Relaxed structures: AuPb3 with Al on 10 of 24 Pb sites

The cell and atoms relaxed within their starting symmetry. The learned potential PET-MAD chose the sites of any additives.

The crystal (Al10Au8Pb14), relaxed in r2SCAN:
32
Lattice="8.7045 0.0207 0.3652 0.9814 8.6198 0.1626 4.2449 3.5227 10.5025" pbc="T T T"
Au 3.296 5.831 0.498
Al 4.453 3.46 0.733
Al 4.462 8.275 0.939
Pb 9.197 2.48 1.609
Au 6.657 7.221 2.085
Al 6.848 4.596 2.392
Al 2.217 4.458 2.539
Pb 10.089 7.597 2.48
Al 4.462 6.133 2.936
Pb 6.359 1.214 3.122
Au 4.539 3.539 3.236
Pb 3.956 9.492 3.634
Au 8.744 4.843 4.139
Al 7.075 6.85 4.676
Pb 8.779 1.886 5.096
Al 10.532 6.527 5.212
Au 4.408 6.873 5.313
Pb 6.212 4.091 5.645
Pb 2.828 3.891 5.706
Pb 6.153 9.181 6.506
Au 8.675 7.512 6.683
Pb 11.33 8.68 7.531
Pb 8.887 3.096 8.152
Pb 4.783 6.228 8.209
Al 9.544 6.059 8.614
Pb 5.673 3.067 8.823
Al 7.277 7.782 8.91
Au 7.384 5.298 9.888
Pb 4.67 9.207 9.94
Pb 11.242 3.949 10.272
Au 11.127 7.14 10.397
Al 10.059 9.536 10.405
